Relaxed crystal structures

LaPtI (P-3m1), relaxed in r2SCAN:
{"group": "P-3m1", "cell": {"a": 4.42, "c": 11.97}, "sites": [["La", "2c", 0, 0, 0.1654], ["Pt", "2d", "1/3", "2/3", 0.0373], ["I", "2d", "1/3", "2/3", 0.6542]]}

LaPtI (P213), relaxed in r2SCAN:
{"group": "P2_13", "cell": {"a": 7.272}, "sites": [["La", "4a", -0.0767, -0.0767, -0.0767], ["Pt", "4a", 0.2743, 0.2743, 0.2743], ["I", "4a", 0.6583, 0.6583, 0.6583]]}

LaPtBr (P-3m1), relaxed in r2SCAN:
{"group": "P-3m1", "cell": {"a": 4.349, "c": 11.196}, "sites": [["La", "2c", 0, 0, 0.1828], ["Pt", "2d", "1/3", "2/3", 0.0444], ["Br", "2d", "1/3", "2/3", 0.6494]]}

LaPtBr (P213), relaxed in r2SCAN:
{"group": "P2_13", "cell": {"a": 7.09}, "sites": [["La", "4a", -0.0579, -0.0579, -0.0579], ["Pt", "4a", 0.2637, 0.2637, 0.2637], ["Br", "4a", 0.6891, 0.6891, 0.6891]]}

YPtBr (P-3m1), relaxed in r2SCAN:
{"group": "P-3m1", "cell": {"a": 4.095, "c": 11.3}, "sites": [["Y", "2c", 0, 0, 0.1873], ["Pt", "2d", "1/3", "2/3", 0.0526], ["Br", "2d", "1/3", "2/3", 0.6514]]}
